Relaxed structures from a DFT study of these cases:
- an O vacancy with added N near the interface of amorphous Al2O3 on amorphous InGaZnO4
- an O vacancy near the interface of amorphous Al2O3 on amorphous InGaZnO4

They can include metastable forms and reference structures, such as a clean host or a free molecule. Learned potentials proposed many of the starting structures, and made any amorphous part.

A periodic cell (Al52Ga20In20NO157Zn20, charge +3), relaxed in r2SCAN:
270
Lattice="11 0 0 0 11 0 0 0 25.6374" pbc="T T T"
O 0.295 9.973 0.226
O 7.59 9.571 0.258
Ga 8.296 3.93 0.419
In 2.606 4.046 0.549
Zn 3.602 0.624 0.643
O 5.716 7.301 0.583
Zn 6.978 0.347 0.694
In 3.636 7.642 0.969
Ga 5.707 5.43 1.11
O 1.496 7.792 1.068
In 9.424 9.158 1.083
O 5.89 3.319 1.212
O 8.974 5.47 1.202
In 10.998 6.239 1.242
O 3.862 5.513 1.31
O 3.375 9.892 1.54
O 3.146 2.269 1.641
O 9.103 2.761 1.622
Zn 0.005 2.983 1.669
O 0.436 1.054 1.772
Zn 1.5 9.692 1.832
O 0.974 4.551 2.193
O 5.838 0.363 2.349
O 8.817 10.689 2.475
Ga 5.796 2.19 2.592
O 9.699 7.656 2.587
O 6.396 5.659 2.885
O 4.319 7.792 3.045
Ga 10.397 0.363 3.108
Zn 8.479 5.944 3.055
Ga 2.871 2.09 3.433
In 4.301 9.951 3.446
Zn 8.854 2.946 3.524
O 0.453 9.805 3.506
O 1.053 6.784 3.708
O 7.16 2.159 3.849
O 4.609 2.766 3.917
Zn 4.998 4.775 3.99
Ga 1.366 4.941 4.001
Ga 10.773 8.085 4.034
In 7.39 10.983 4.136
O 2.957 0.429 4.157
Zn 2.892 7.204 4.205
O 1.646 3.07 4.335
O 9.39 4.596 4.301
In 6.035 7.408 4.291
O 10.101 1.52 4.503
O 6.025 9.47 4.484
O 3.221 5.273 4.606
O 7.945 6.944 4.988
Zn 1.651 10.297 5.049
O 2.968 8.897 5.125
Ga 5.775 2.491 5.497
O 6.188 4.313 5.546
O 8.766 10.079 5.471
Zn 0.135 2.977 5.612
O 10.676 8.191 5.845
O 0.867 4.934 5.93
O 6.654 0.973 5.984
In 8.281 5.029 5.979
O 5.104 6.905 6.142
In 2.818 4.111 6.416
In 9.748 0.57 6.479
O 4.203 2.417 6.618
In 8.644 8.277 6.6
O 0.79 10.785 6.724
Zn 0.278 6.549 6.752
In 3.876 8.355 6.919
O 9.749 2.652 7.037
Zn 2.794 0.982 7.096
O 1.536 2.518 7.108
Zn 5.673 5.446 7.347
O 9.381 6.35 7.399
O 4.158 10.478 7.355
O 1.748 7.687 7.607
In 6.354 10.882 7.695
O 7.432 4.432 7.811
O 7.045 8.887 7.848
Ga 0.765 9.276 7.811
O 4.029 4.578 8.113
O 8.452 0.44 8.177
In 8.098 2.566 8.532
Ga 4.462 2.739 8.542
O 6.097 1.871 8.696
In 0.224 3.023 8.678
O 10.112 9.082 8.677
Zn 8.516 5.549 9.023
O 4.194 8.355 9.025
O 3.309 1.258 9.185
O 5.967 6.146 9.271
O 1.93 9.803 9.263
Ga 3.85 10.254 9.254
O 9.474 3.853 9.636
Zn 2.279 7.694 9.562
O 10.869 1.221 9.683
In 6.288 8.18 9.662
O 1.693 3.792 9.904
O 5.627 10.436 9.951
In 9.337 10.911 10.035
Zn 1.562 0.505 10.051
Ga 4.656 5.279 10.197
Ga 9.992 7.915 10.162
O 8.331 7.066 10.263
O 4.594 3.408 10.386
O 0.533 6.98 10.389
Zn 6.122 1.372 10.64
O 8.082 1.537 10.641
O 3.183 6.398 10.743
Ga 2.905 2.843 11.029
In 1.304 5.287 11.366
O 9.792 9.351 11.39
In 9.318 2.918 11.624
O 3.323 9.288 11.625
O 2.183 1.285 11.684
Zn 7.511 6.176 11.919
O 5.852 8.465 11.942
O 5.375 5.887 11.992
Ga 4.221 7.463 11.983
Zn 5.011 10.321 12.207
O 5.219 1.235 12.337
O 10.882 4.094 12.304
O 2.744 4.08 12.383
O 8.048 4.426 12.407
O 10.194 1.167 12.753
Ga 2.091 8.994 12.969
Ga 1.022 1.167 13.068
Zn 4.269 4.719 13.191
O 8.261 7.614 13.214
Ga 9.753 8.757 13.166
O 0.514 8 13.39
O 3.228 7.613 13.565
Ga 6.678 8.402 13.704
Ga 5.931 1.964 13.837
O 7.769 2.159 13.937
O 1.666 10.564 13.851
Al 0.169 3.94 14.023
O 6.286 10.153 14.049
O 5.808 3.831 14.091
Al 7.902 3.979 14.098
O 1.212 5.301 14.332
O 1.035 2.436 14.36
O 9.594 9.801 14.65
In 9.331 0.927 14.731
O 9.579 3.882 14.827
Al 0.762 6.91 14.838
O 5.698 7.457 15.04
O 3.997 5.575 15.076
O 7.447 5.404 15.178
Al 3.729 7.453 15.325
Al 5.676 5.13 15.388
O 5.344 1.355 15.542
Al 2.035 10.338 15.585
O 10.246 7.146 15.678
O 3.429 9.282 15.666
Al 6.28 10.812 15.683
O 3.028 3.228 15.872
Al 2.366 4.926 15.889
O 2.074 6.892 16.005
Al 8.666 6.408 16.109
O 7.901 0.238 16.207
Al 1.348 2.319 16.166
Al 9.859 8.885 16.235
O 8.122 8.129 16.292
O 0.619 9.575 16.333
O 2.294 0.83 16.41
O 10.458 1.746 16.357
O 0.664 4.027 16.515
Al 4.515 2.642 16.562
Al 9.813 3.474 16.674
Al 6.382 7.905 16.674
O 5.63 4.058 16.835
O 5.787 9.601 16.869
O 7.999 2.866 17.122
O 8.972 5.063 17.22
O 4.196 7.453 17.183
Al 4.118 9.22 17.432
Al 7.23 4.434 17.601
O 6.741 6.456 17.634
Al 7.961 1.221 17.655
O 2.628 5.033 17.718
Al 2.75 6.737 18.043
Al 1.048 9.47 18.073
O 2.776 10.13 18.122
O 4.221 1.914 18.182
O 1.421 2.26 18.201
O 10.186 8.897 18.214
Al 2.679 0.959 18.314
Al 1.194 4.163 18.415
O 10.212 3.353 18.545
O 1.43 7.831 18.521
O 6.558 0.718 18.599
O 9.227 0.813 18.772
Al 10.775 1.722 18.9
O 0.225 5.585 18.873
O 9.077 6.667 19.128
Al 10.757 7.277 19.091
O 4.984 8.918 19.134
O 0.407 10.809 19.147
Al 9.532 4.915 19.162
O 7.894 9.497 19.181
Al 7.369 6.673 19.34
O 7.409 4.695 19.385
Al 9.591 10.199 19.413
Al 5.324 1.602 19.52
Al 6.23 10.136 19.481
O 3.442 6.605 19.752
O 2.767 0.754 20.181
N 7.785 8.43 20.211
O 1.877 4.121 20.256
Al 4.733 7.646 20.346
O 5.164 0.135 20.505
O 5.992 6.431 20.459
O 0.299 1.832 20.62
O 6.114 2.751 20.611
Al 1.156 0.21 20.739
Al 6.146 4.657 20.852
O 9.737 4.718 20.933
Al 2.904 5.405 20.9
O 10.903 7.479 20.873
O 1.955 9.543 20.963
O 6.787 9.114 21.071
Al 3.639 10.323 21.096
O 9.572 10.429 21.265
Al 1.239 3.019 21.469
O 4.339 4.537 21.582
Al 10.997 5.792 21.71
Al 1.303 8.119 21.745
O 4.142 8.579 21.73
O 1.804 6.367 21.957
Al 6.83 1.983 22.069
Al 8.027 9.913 22.07
O 8.458 2.526 22.427
O 7.183 4.891 22.353
O 0.947 0.295 22.525
Al 8.921 4.374 22.479
O 2.598 2.49 22.565
O 0.437 4.078 22.636
O 6.94 0.264 22.687
O 3.852 0.023 22.794
Al 4.077 3.412 22.957
O 9.784 6.043 23.037
Al 10.502 10.305 23.013
O 5.621 2.542 23.194
Al 2.401 0.871 23.314
O 0.552 8.773 23.263
O 9.003 9.209 23.339
Al 4.24 8.075 23.449
O 5 6.536 23.498
Al 6.537 5.84 23.731
Al 5.396 10.958 23.678
Al 9.302 7.51 23.859
Al 8.912 1.997 24.074
O 5.494 9.236 24.108
O 7.597 7.184 24.219
O 10.063 0.678 24.275
O 9.393 3.767 24.358
Al 0.197 4.069 24.371
O 2.861 8.217 24.556
O 4.05 3.558 24.715
O 2.146 0.596 24.978
Al 1.069 8.436 24.995
Al 5.738 2.772 25.073
O 6.679 4.701 25.129
O 5.262 0.892 25.199
O 7.54 2.057 25.188
O 1.066 5.291 25.238
Al 6.615 8.336 25.156
O 10.29 7.678 25.321
O 0.637 2.681 25.37
Al 0.485 0.832 25.577

A periodic cell (Al52Ga20In20NO157Zn20, charge +2, net moment 1 μB), relaxed in r2SCAN:
270
Lattice="11 0 0 0 11 0 0 0 25.6374" pbc="T T T"
O 0.369 9.963 0.179
O 7.612 9.537 0.285
Ga 8.342 3.897 0.406
In 2.642 4.018 0.521
Zn 3.656 0.613 0.634
O 5.787 7.258 0.603
Zn 6.997 0.321 0.661
In 3.705 7.616 0.922
In 9.481 9.156 1.048
Ga 5.746 5.385 1.103
O 1.569 7.777 1.053
O 5.915 3.285 1.192
O 9.034 5.429 1.198
O 3.901 5.485 1.287
In 0.056 6.226 1.256
O 3.433 9.874 1.514
O 3.185 2.251 1.635
O 9.142 2.728 1.616
O 0.494 1.038 1.749
Zn 0.038 2.966 1.651
Zn 1.556 9.676 1.803
O 1.018 4.518 2.19
O 5.877 0.344 2.329
O 8.88 10.665 2.469
Ga 5.844 2.169 2.584
O 9.73 7.644 2.566
O 6.438 5.618 2.882
Zn 8.518 5.922 3.041
O 4.368 7.771 3.02
Ga 10.455 0.352 3.091
Ga 2.912 2.07 3.424
In 4.349 9.93 3.422
Zn 8.895 2.929 3.517
O 0.506 9.786 3.479
O 1.084 6.765 3.662
O 7.209 2.127 3.835
O 4.654 2.738 3.91
Zn 5.044 4.747 3.994
Ga 1.414 4.925 3.986
Ga 10.806 8.071 4.005
O 2.994 0.401 4.129
In 7.438 10.96 4.119
Zn 2.924 7.19 4.155
O 9.417 4.577 4.305
In 6.065 7.382 4.286
O 1.711 3.056 4.357
O 10.161 1.51 4.49
O 6.073 9.447 4.461
O 3.264 5.266 4.579
O 7.976 6.927 4.982
Zn 1.696 10.267 5.033
O 3.008 8.866 5.101
Ga 5.788 2.461 5.507
O 8.808 10.078 5.471
Zn 0.157 2.991 5.607
O 6.222 4.277 5.551
O 10.703 8.171 5.81
O 0.904 4.939 5.903
O 6.678 0.946 5.972
In 8.301 5.018 5.981
O 5.143 6.887 6.149
In 2.849 4.086 6.383
In 9.786 0.575 6.473
O 4.216 2.382 6.612
In 8.682 8.269 6.593
Zn 0.315 6.55 6.738
O 0.837 10.781 6.704
In 3.899 8.334 6.91
O 9.762 2.659 7.025
Zn 2.801 0.972 7.09
O 1.548 2.524 7.114
O 4.174 10.458 7.315
Zn 5.682 5.44 7.385
O 9.423 6.339 7.396
O 1.773 7.7 7.597
In 6.388 10.864 7.688
O 7.448 4.457 7.826
O 7.076 8.859 7.837
Ga 0.805 9.296 7.824
O 4.03 4.558 8.073
O 8.478 0.447 8.163
In 8.105 2.572 8.523
Ga 4.464 2.746 8.557
O 10.133 9.086 8.64
O 6.107 1.887 8.699
In 0.255 3.017 8.689
Zn 8.553 5.553 9.03
O 4.207 8.366 9.028
O 3.338 1.232 9.168
Ga 3.886 10.27 9.212
O 5.951 6.15 9.311
O 1.959 9.808 9.277
O 10.929 1.184 9.639
O 9.5 3.844 9.621
Zn 2.296 7.713 9.561
In 6.298 8.192 9.674
O 5.688 10.425 9.865
O 1.694 3.796 9.953
In 9.366 10.928 10.022
Zn 1.624 0.512 10.1
Ga 9.994 7.922 10.125
Ga 4.683 5.302 10.305
O 8.339 7.069 10.258
O 4.572 3.435 10.397
O 0.539 7.001 10.362
Zn 6.149 1.306 10.633
O 8.103 1.539 10.621
O 3.186 6.438 10.763
Ga 2.912 2.901 11.111
In 1.31 5.335 11.376
O 9.789 9.351 11.355
In 9.314 2.946 11.615
O 2.197 1.327 11.732
O 3.28 9.345 11.732
Zn 7.484 6.198 11.953
Ga 4.19 7.517 12.018
O 5.812 8.515 11.982
O 5.359 5.93 12.052
O 5.206 1.245 12.311
O 10.842 4.19 12.29
O 7.984 4.406 12.336
O 2.759 4.169 12.429
Zn 4.94 10.341 12.371
O 10.186 1.209 12.72
Ga 1.005 1.193 13.099
Ga 9.702 8.749 13.12
Ga 2.051 9.016 13.081
O 8.19 7.641 13.197
Zn 4.259 4.794 13.321
O 0.45 8.013 13.434
O 3.173 7.582 13.585
Ga 5.879 2 13.826
Ga 6.627 8.419 13.785
O 7.722 2.16 13.901
O 1.523 10.579 13.923
Al 0.113 4 14.006
Al 7.832 3.994 14.043
O 5.775 3.85 14.136
O 6.201 10.174 14.104
O 1.01 2.519 14.329
O 1.143 5.353 14.385
O 9.423 9.814 14.556
In 9.281 0.952 14.685
O 9.523 3.879 14.786
Al 0.635 6.944 14.909
O 7.42 5.463 15.008
O 5.602 7.593 15.134
O 4.003 5.628 15.2
Al 3.676 7.496 15.346
O 5.281 1.351 15.496
Al 5.703 5.199 15.572
O 3.261 9.303 15.634
O 10.08 7.202 15.692
Al 1.86 10.379 15.702
Al 6.217 10.844 15.736
O 2.971 3.307 15.895
Al 2.315 4.987 15.926
O 1.993 6.951 16.037
Al 1.297 2.381 16.137
Al 8.481 6.421 16.126
O 7.908 0.15 16.203
Al 9.614 8.95 16.165
O 2.294 0.943 16.299
O 10.427 1.752 16.298
O 7.948 8.159 16.374
O 0.334 9.661 16.369
Al 4.429 2.587 16.528
O 0.586 4.056 16.534
Al 9.784 3.484 16.645
O 5.619 3.888 16.823
Al 6.181 7.921 16.892
O 8.044 2.8 17.035
O 5.58 9.75 16.988
O 8.914 5.056 17.2
O 4.098 7.558 17.235
O 6.624 6.126 17.262
Al 3.862 9.326 17.418
Al 8.005 1.18 17.622
Al 7.21 4.277 17.552
O 2.496 5.111 17.748
O 2.42 10.211 17.89
Al 2.61 6.819 18.064
Al 0.774 9.5 18.104
O 4.187 1.86 18.156
O 1.35 2.268 18.202
Al 2.611 0.997 18.277
O 6.52 0.706 18.398
Al 1.064 4.223 18.431
O 9.963 8.971 18.404
O 1.243 7.873 18.528
O 10.169 3.371 18.575
O 6.334 8.124 18.701
O 9.181 0.86 18.864
O 0.053 5.644 18.884
Al 10.752 1.756 19.003
Al 7.135 6.567 19.091
Al 6.103 9.991 19.072
Al 9.393 4.93 19.189
O 8.845 6.716 19.233
Al 10.555 7.324 19.156
O 7.382 4.619 19.303
O 4.341 9.311 19.258
O 0.325 10.827 19.264
Al 5.361 1.532 19.465
Al 9.543 10.295 19.632
O 3.436 6.671 19.693
O 7.76 9.818 19.871
O 2.837 0.682 20.096
Al 4.846 7.711 20.11
O 1.841 4.185 20.237
O 5.947 6.323 20.391
O 5.388 0.094 20.477
O 6.115 2.722 20.564
O 0.379 1.833 20.676
Al 1.254 0.175 20.765
Al 6.132 4.609 20.847
Al 2.937 5.456 20.849
O 9.714 4.698 20.947
O 10.821 7.479 20.927
N 7.208 9.03 20.92
Al 3.79 10.191 20.887
O 2.014 9.496 20.96
Al 1.313 3.043 21.474
O 9.685 10.456 21.45
O 4.327 4.524 21.556
Al 0.003 5.762 21.707
Al 1.292 8.108 21.711
O 4.334 8.5 21.659
O 1.805 6.379 21.906
Al 6.816 1.902 22.007
Al 8.136 9.945 22.236
O 7.186 4.866 22.339
O 8.442 2.487 22.403
O 1.043 0.256 22.548
O 2.666 2.455 22.529
Al 8.908 4.338 22.479
O 0.503 4.089 22.634
O 3.935 10.955 22.699
O 6.995 0.236 22.763
Al 4.115 3.405 22.934
O 9.818 5.995 23.072
Al 10.61 10.294 23.088
O 5.658 2.532 23.158
Al 2.521 0.817 23.268
O 0.61 8.73 23.268
Al 4.308 8.023 23.372
O 9.099 9.211 23.493
O 5.027 6.471 23.552
Al 6.578 5.809 23.73
Al 5.418 10.887 23.652
Al 9.361 7.475 23.888
Al 8.925 1.961 24.042
O 5.55 9.178 24.098
O 7.644 7.156 24.212
O 10.13 0.7 24.287
O 9.428 3.72 24.334
Al 0.226 4.076 24.359
O 2.936 8.185 24.52
O 4.092 3.531 24.697
O 2.23 0.61 24.946
Al 5.775 2.736 25.04
Al 1.149 8.395 24.977
O 6.738 4.668 25.125
O 5.295 0.855 25.16
O 7.574 2.028 25.183
O 1.102 5.291 25.235
Al 6.661 8.295 25.161
O 10.356 7.642 25.345
O 0.71 2.697 25.368
Al 0.567 0.842 25.55

A periodic cell (Al52Ga20In20NO157Zn20, charge +1), relaxed in r2SCAN:
270
Lattice="11 0 0 0 11 0 0 0 25.6374" pbc="T T T"
O 7.615 9.543 0.239
O 0.334 9.975 0.18
Ga 8.306 3.81 0.321
In 2.58 4.029 0.474
Zn 6.987 0.318 0.686
Zn 3.562 0.633 0.691
O 5.782 7.24 0.682
In 3.651 7.591 0.991
In 9.462 9.155 1.046
Ga 5.716 5.352 1.081
O 9.002 5.367 1.111
O 1.478 7.77 1.088
O 5.879 3.286 1.176
In 10.985 6.207 1.182
O 3.863 5.465 1.29
O 3.115 2.293 1.644
O 9.088 2.701 1.606
Zn 10.99 2.969 1.607
O 3.387 9.878 1.558
O 0.432 1.039 1.713
Zn 1.506 9.693 1.796
O 0.953 4.531 2.178
O 5.872 0.343 2.364
O 9.68 7.603 2.545
O 8.834 10.655 2.468
Ga 5.828 2.177 2.575
O 6.418 5.6 2.877
Zn 8.479 5.869 2.959
Ga 10.411 0.366 3.068
O 4.328 7.765 3.054
Ga 2.879 2.087 3.43
Zn 8.876 2.93 3.503
O 0.446 9.785 3.471
In 4.309 9.934 3.457
O 1.069 6.773 3.707
O 7.18 2.15 3.845
O 4.629 2.739 3.9
Zn 5.013 4.748 3.982
Ga 1.369 4.93 3.969
Ga 10.761 8.052 3.982
O 2.949 0.418 4.144
In 7.405 10.964 4.127
Zn 2.897 7.189 4.216
O 9.378 4.594 4.271
In 6.053 7.377 4.275
O 1.673 3.067 4.357
O 10.133 1.511 4.484
O 6.043 9.442 4.473
O 3.233 5.257 4.57
O 7.948 6.947 5.003
Zn 1.639 10.258 5.016
O 2.985 8.889 5.119
Ga 5.778 2.466 5.492
O 8.78 10.088 5.479
Zn 0.142 2.986 5.619
O 6.193 4.288 5.55
O 10.68 8.18 5.79
O 0.875 4.936 5.904
O 6.656 0.946 5.969
In 8.283 5.038 5.961
O 5.107 6.883 6.133
In 2.829 4.086 6.369
In 9.777 0.573 6.476
O 4.2 2.377 6.593
In 8.672 8.276 6.597
Zn 0.304 6.564 6.717
O 0.83 10.783 6.71
In 3.903 8.347 6.916
O 9.762 2.652 7.031
Zn 2.791 0.965 7.081
O 1.542 2.529 7.124
O 4.175 10.457 7.33
Zn 5.668 5.434 7.366
O 9.418 6.343 7.385
O 1.766 7.703 7.595
In 6.381 10.872 7.694
O 7.455 4.453 7.809
O 7.062 8.866 7.838
Ga 0.809 9.303 7.838
O 4.016 4.551 8.053
O 8.471 0.442 8.169
In 8.114 2.578 8.523
Ga 4.455 2.742 8.531
O 10.134 9.073 8.633
O 6.107 1.893 8.675
In 0.265 3.038 8.707
Zn 8.558 5.552 9.016
O 4.21 8.361 9.031
O 3.334 1.233 9.156
Ga 3.884 10.261 9.232
O 5.952 6.142 9.28
O 1.958 9.803 9.291
O 10.929 1.181 9.607
O 9.507 3.853 9.629
Zn 2.296 7.676 9.554
In 6.31 8.18 9.671
O 5.68 10.438 9.886
O 1.694 3.811 9.987
In 9.363 10.945 10.034
Zn 1.624 0.525 10.084
Ga 10.014 7.917 10.126
O 8.352 7.072 10.243
Ga 4.703 5.291 10.299
O 4.592 3.425 10.369
O 0.55 6.981 10.389
Zn 6.143 1.351 10.615
O 8.101 1.564 10.61
O 3.205 6.421 10.755
Ga 2.937 2.906 11.11
O 9.823 9.364 11.338
In 1.33 5.328 11.461
In 9.32 2.952 11.641
O 2.194 1.341 11.712
O 3.345 9.338 11.706
O 5.869 8.487 11.944
O 5.398 5.917 12.025
Zn 7.526 6.212 11.952
Ga 4.237 7.501 11.986
O 5.192 1.265 12.282
O 10.868 4.15 12.35
O 8.011 4.424 12.341
Zn 5.025 10.34 12.303
O 2.832 4.163 12.436
O 10.179 1.203 12.706
Ga 0.997 1.212 13.072
Ga 9.759 8.787 13.11
Ga 2.117 9.007 13.051
O 8.256 7.668 13.167
Zn 4.324 4.8 13.346
O 0.502 8.02 13.407
O 3.212 7.537 13.538
Ga 5.878 2.035 13.784
Ga 6.686 8.417 13.767
O 1.535 10.58 13.84
O 7.73 2.149 13.859
Al 7.807 3.998 14.044
O 6.296 10.196 14.003
O 5.838 3.865 14.122
Al 0.117 3.982 14.09
O 1.189 5.348 14.326
O 0.998 2.475 14.361
O 9.522 9.857 14.552
In 9.301 1.001 14.717
O 9.496 3.82 14.811
Al 0.701 6.937 14.87
O 7.46 5.498 14.989
O 5.659 7.561 15.103
O 4.046 5.625 15.21
Al 3.715 7.471 15.308
O 5.291 1.382 15.454
O 3.27 9.292 15.488
Al 1.862 10.36 15.592
Al 6.272 10.898 15.629
Al 5.765 5.359 15.659
O 10.159 7.159 15.669
O 2.988 3.282 15.876
Al 2.348 4.977 15.92
O 2.05 6.944 15.995
Al 8.543 6.412 16.102
Al 9.73 8.925 16.111
O 7.912 0.208 16.202
Al 1.322 2.376 16.184
O 8.061 8.179 16.232
O 0.441 9.569 16.328
O 2.193 0.856 16.356
O 10.436 1.751 16.364
Al 4.458 2.608 16.539
O 0.591 4.081 16.462
Al 9.775 3.462 16.69
O 5.611 9.746 16.74
O 5.634 3.949 16.831
Al 6.356 8.059 16.852
O 8.011 2.756 17.163
O 8.898 5.032 17.183
O 6.653 6.229 17.247
O 4.142 7.607 17.245
Al 3.983 9.362 17.193
Al 7.215 4.278 17.608
Al 7.979 1.112 17.72
O 2.54 5.138 17.731
O 2.653 10.084 17.941
O 4.147 1.787 18.102
Al 2.671 6.85 18.062
Al 0.911 9.506 18.073
O 1.433 2.397 18.161
Al 2.499 0.895 18.34
Al 1.125 4.229 18.433
O 10.092 9.002 18.431
O 6.498 0.593 18.532
O 1.277 7.85 18.498
O 10.159 3.348 18.56
O 6.718 8.396 18.571
O 0.702 0.08 18.897
O 9.237 0.722 18.881
Al 10.798 1.718 18.904
O 0.075 5.612 18.857
Al 7.194 6.753 19.094
Al 10.63 7.309 19.146
Al 9.407 4.931 19.184
O 8.916 6.73 19.176
O 7.398 4.704 19.322
Al 6.329 9.988 19.436
Al 5.248 1.539 19.463
O 4.635 9.364 19.562
O 3.369 6.715 19.749
Al 9.492 10.138 19.686
O 2.901 0.683 20.17
O 1.858 4.19 20.235
O 5.904 6.416 20.278
Al 4.708 7.724 20.329
O 5.979 2.832 20.464
N 7.837 9.928 20.479
O 0.38 1.831 20.608
Al 1.13 0.108 20.749
O 5.498 0.387 20.816
Al 6.102 4.663 20.77
O 9.683 4.672 20.949
Al 2.889 5.471 20.89
O 10.853 7.393 20.921
O 2.045 9.477 20.922
Al 3.763 10.242 21.013
O 7.164 8.631 21.121
O 10.474 10.296 21.123
Al 1.329 3.001 21.435
O 4.323 4.626 21.58
Al 1.288 8.105 21.7
Al 6.531 1.673 21.839
Al 10.985 5.718 21.75
O 4.217 8.463 21.851
O 1.803 6.373 21.979
O 8.217 2.347 22.263
O 7.138 4.899 22.285
Al 7.757 9.786 22.302
Al 8.775 4.168 22.369
O 2.692 2.495 22.514
O 1.097 0.328 22.581
O 0.517 4.057 22.589
O 3.894 10.922 22.813
Al 4.119 3.455 22.914
Al 10.653 10.282 22.925
O 6.916 0.16 23.016
O 5.586 2.474 23.129
O 9.845 5.968 23.124
O 9.125 9.211 23.203
Al 2.526 0.892 23.303
O 0.643 8.738 23.272
Al 4.243 7.968 23.52
Al 6.594 5.813 23.712
O 5.021 6.446 23.663
Al 9.355 7.503 23.791
Al 5.33 10.853 23.814
Al 8.749 1.82 23.89
O 10.045 0.642 24.181
O 9.321 3.606 24.16
O 7.63 7.206 24.177
O 5.463 9.142 24.236
Al 0.107 4.069 24.279
O 2.888 8.145 24.642
O 4.07 3.555 24.688
O 2.187 0.674 24.98
Al 5.721 2.715 25.013
Al 1.095 8.407 24.991
O 6.725 4.656 25.096
O 7.522 2.012 25.175
O 1.022 5.254 25.195
Al 6.637 8.258 25.217
O 5.223 0.874 25.263
O 0.578 2.697 25.322
O 10.291 7.688 25.299
Al 0.478 0.845 25.481
